Relaxed point defects in MgP2 (P43212)

Each is one defect in a periodic cell, named by the atoms that it adds and removes. Nearby atoms may have rearranged, and its site needn't be the most stable one. Unless it was free, the lattice is the bulk crystal's, which may come from another functional.

P in place of one Mg atom (Mg31P65, charge +2, atomic moments summing to 0.5 μB), loosely relaxed in r2SCAN:
96
Lattice="10.6204 0 0 0 10.6204 0 0 0 19.6375" pbc="T T T"
Mg 8.459 0.781 0.803
Mg 3.361 0.741 0.933
Mg 3.259 6.084 0.993
Mg 8.586 6.122 1.03
P 1.354 4.267 1.21
P 1.505 9.636 1.234
P 6.724 4.266 1.342
P 6.753 9.547 1.271
P 10.461 0.017 2.302
P 2.276 2.686 2.373
P 7.781 2.675 2.379
P 2.467 8.101 2.414
P 7.939 8.172 2.459
P 5.17 10.454 2.507
P 5.042 5.06 2.58
P 10.5 5.157 2.55
P 9.545 3.476 3.546
P 0.561 1.823 3.621
P 4.12 8.937 3.637
P 3.959 3.543 3.705
P 9.517 9.179 3.666
Mg 5.988 7.144 3.906
Mg 5.911 1.807 3.953
Mg 0.637 7.239 3.981
Mg 8.852 4.522 5.945
Mg 3.452 4.676 5.946
Mg 3.543 9.871 5.937
Mg 8.793 10.043 5.958
P 7.027 6.416 6.097
P 6.936 1.182 6.182
P 1.642 6.49 6.181
P 1.8 1.15 6.321
P 5.481 0.081 7.347
P 0.158 5.413 7.335
P 5.502 5.415 7.266
P 7.927 8.053 7.315
P 0.178 0.169 7.357
P 7.871 2.732 7.439
P 2.559 8.061 7.431
P 2.576 2.818 7.469
P 6.44 9.084 8.513
P 1.051 3.843 8.607
P 6.388 3.851 8.55
P 1.07 9.154 8.563
Mg 4.589 7.283 8.819
Mg 9.862 7.313 8.827
Mg 4.614 1.986 8.865
Mg 9.86 2.009 8.895
Mg 7.316 4.547 10.839
Mg 7.316 9.832 10.814
Mg 2.004 9.857 10.84
Mg 2.021 4.562 10.862
P 9.141 1.035 11.106
P 3.825 1.058 11.084
P 3.858 6.365 11.073
P 9.151 6.364 11.072
P 8.069 2.54 12.239
P 2.766 2.55 12.245
P 2.776 7.853 12.226
P 8.079 7.853 12.229
P 0.116 0.127 12.336
P 5.42 0.126 12.299
P 0.115 5.455 12.317
P 5.431 5.451 12.326
P 1.177 1.63 13.476
P 6.474 1.616 13.46
P 1.188 6.941 13.465
P 6.488 6.951 13.47
Mg 4.656 3.451 13.727
Mg 9.963 3.452 13.712
Mg 9.962 8.74 13.722
Mg 4.648 8.764 13.729
Mg 1.889 0.67 15.717
Mg 7.173 0.66 15.708
Mg 1.873 6.002 15.724
Mg 7.166 6.007 15.723
P 3.685 4.158 15.99
P 8.993 4.182 15.963
P 8.979 9.426 15.983
P 3.708 9.463 16.022
P 5.165 5.235 17.143
P 10.481 5.235 17.129
P 10.476 10.521 17.096
P 2.78 2.566 17.231
P 8.065 2.585 17.177
P 2.762 7.883 17.249
P 5.198 10.528 17.176
P 8.07 7.865 17.258
P 9.554 1.492 18.313
P 4.293 1.532 18.384
P 4.236 6.787 18.407
P 9.561 6.784 18.411
Mg 0.726 3.307 18.537
Mg 6.106 3.375 18.612
Mg 0.732 8.649 18.592
Mg 6.057 8.605 18.63

One interstitial Mg atom (Mg65P128, charge +2), relaxed in r2SCAN:
193
Lattice="10.6204 10.6204 0 -10.6204 10.6204 0 0 0 19.6375" pbc="T T T"
Mg -7.59 11.056 0.825
Mg -1.955 11.399 0.948
Mg -2.001 6.103 0.997
Mg 3.273 6.139 0.955
Mg 3.301 11.413 0.977
Mg 8.568 11.396 0.977
Mg -1.977 16.749 0.968
Mg 3.293 16.694 0.986
P 1.468 4.282 1.219
P -3.819 9.609 1.2
P 1.465 9.586 1.246
P 1.448 14.889 1.25
P -3.844 4.297 1.256
P -9.359 9.396 1.26
P 6.749 9.569 1.252
Mg -5.735 13.076 1.315
P -3.865 14.84 1.255
P 2.511 2.725 2.319
P -2.785 2.786 2.392
P 7.78 8.05 2.399
P -2.803 8.123 2.402
P 2.514 8.09 2.405
P -5.443 10.574 2.371
P -2.791 13.35 2.429
P 2.527 13.406 2.401
P 2.519 18.69 2.424
P -0.109 5.16 2.497
P 5.135 5.167 2.492
P 10.406 10.435 2.512
P -0.119 10.505 2.487
P 5.169 10.495 2.491
P -0.155 15.79 2.485
P 5.177 15.828 2.495
P -1.175 3.661 3.638
P -1.196 9.016 3.634
P 4.102 9.006 3.644
P -6.548 9.13 3.587
P -6.491 14.233 3.644
P 4.118 14.322 3.638
P -1.208 14.306 3.654
P -1.263 19.565 3.673
Mg 0.61 1.803 3.904
Mg -4.705 7.235 3.897
Mg 0.635 7.183 3.902
Mg 5.925 7.203 3.943
Mg 0.659 12.488 3.912
Mg 5.953 12.498 3.901
Mg 0.614 17.782 3.935
Mg -4.591 12.411 4.057
Mg -1.899 4.643 5.894
Mg 3.407 4.63 5.949
Mg -1.846 9.913 5.934
Mg 8.701 9.945 5.928
Mg -7.208 9.963 5.93
Mg 3.42 9.954 5.915
Mg -1.89 15.253 5.935
Mg 3.421 15.253 5.906
P -3.725 6.488 6.136
P 1.603 6.469 6.143
P -3.66 11.737 6.245
P -9.022 11.786 6.154
P 1.605 11.786 6.164
P 6.908 11.793 6.153
P -3.707 17.083 6.158
P 1.6 17.086 6.162
P -5.205 5.412 7.302
P 0.106 5.407 7.297
P -10.517 10.716 7.302
P -5.202 10.698 7.346
P 0.126 10.715 7.329
P 5.422 10.721 7.309
P -5.2 16.015 7.308
P 0.113 16.022 7.32
P 2.514 2.741 7.403
P -2.795 8.045 7.403
P 2.526 8.052 7.387
P 7.819 8.052 7.406
P -2.781 13.374 7.44
P 2.525 13.372 7.399
P 7.832 13.379 7.389
P 2.521 18.679 7.39
P 1.022 3.823 8.541
P 6.344 14.452 8.54
P 1.032 19.756 8.541
P -4.281 9.104 8.567
P 1.041 9.114 8.551
P 6.332 9.131 8.551
P -4.291 14.438 8.565
P 1.042 14.442 8.557
Mg -0.797 1.988 8.808
Mg -6.109 7.283 8.818
Mg -0.789 7.286 8.815
Mg 4.519 7.292 8.808
Mg -6.108 12.601 8.829
Mg -0.766 12.603 8.834
Mg 4.529 12.611 8.809
Mg -0.787 17.919 8.807
Mg -3.336 4.542 10.805
Mg 1.974 4.532 10.805
Mg -8.643 9.844 10.812
Mg -3.331 9.835 10.819
Mg 1.989 9.838 10.806
Mg 7.295 9.85 10.803
Mg -3.324 15.153 10.817
Mg 1.996 15.158 10.812
P 3.812 6.347 11.061
P -1.499 6.356 11.076
P -6.811 11.663 11.083
P -1.495 11.651 11.072
P 3.822 11.659 11.059
P 9.131 11.67 11.072
P -1.487 16.971 11.059
P 3.815 16.99 11.086
P -2.56 7.848 12.233
P 2.752 7.84 12.217
P -7.865 7.864 12.241
P -2.559 13.148 12.22
P -7.871 13.163 12.228
P 2.758 13.151 12.213
P 8.057 13.165 12.213
P -2.555 18.468 12.201
P 0.098 0.134 12.312
P -5.216 5.444 12.312
P 0.094 5.436 12.304
P 5.404 5.438 12.299
P -5.218 10.745 12.312
P 0.102 10.74 12.302
P 5.411 10.749 12.3
P 0.108 16.068 12.297
P 6.469 6.944 13.433
P 1.164 1.626 13.468
P -4.154 6.935 13.468
P 1.167 6.925 13.456
P -4.154 12.242 13.458
P 1.172 12.232 13.45
P 6.474 12.243 13.451
P 1.16 17.559 13.462
Mg -0.679 3.441 13.707
Mg -0.663 8.744 13.71
Mg -5.978 8.765 13.74
Mg 4.635 8.757 13.705
Mg -5.98 14.063 13.705
Mg -0.646 14.053 13.672
Mg 4.639 14.059 13.709
Mg -0.675 19.372 13.7
Mg -3.441 5.975 15.71
Mg 1.863 5.986 15.711
Mg -8.741 11.325 15.733
Mg -3.424 11.274 15.687
Mg 1.884 11.299 15.703
Mg 7.182 11.301 15.703
Mg -3.409 16.619 15.654
Mg 1.895 16.627 15.706
P -1.582 14.782 15.922
P -1.624 4.139 15.976
P 3.696 4.14 15.988
P -6.883 9.526 16.041
P -1.612 9.45 15.974
P 3.695 9.464 15.971
P 9.006 9.465 15.963
P 3.697 14.78 15.972
P -0.134 5.216 17.122
P 5.176 5.286 17.069
P -0.112 10.516 17.116
P 5.186 10.536 17.118
P 10.494 10.53 17.126
P -2.467 13.161 17.134
P -0.112 15.837 17.104
P 5.182 15.844 17.133
P -2.542 2.558 17.22
P -7.822 7.906 17.225
P -2.527 7.86 17.207
P 2.768 7.88 17.205
P -5.389 10.562 17.215
P 2.782 13.187 17.205
P -2.552 18.496 17.182
P -7.834 13.216 17.28
P -1.011 12.118 18.344
P -1.085 17.388 18.33
P -1.057 1.48 18.377
P -6.358 6.802 18.382
P -1.044 6.799 18.374
P 4.265 6.825 18.358
P 4.267 12.118 18.363
Mg -4.393 14.072 18.406
P -6.348 12.163 18.463
Mg 0.716 19.199 18.546
Mg 0.721 3.335 18.611
Mg -4.516 8.596 18.614
Mg 0.771 8.638 18.619
Mg 6.084 8.658 18.603
Mg 0.797 13.959 18.605
Mg 6.081 13.959 18.628
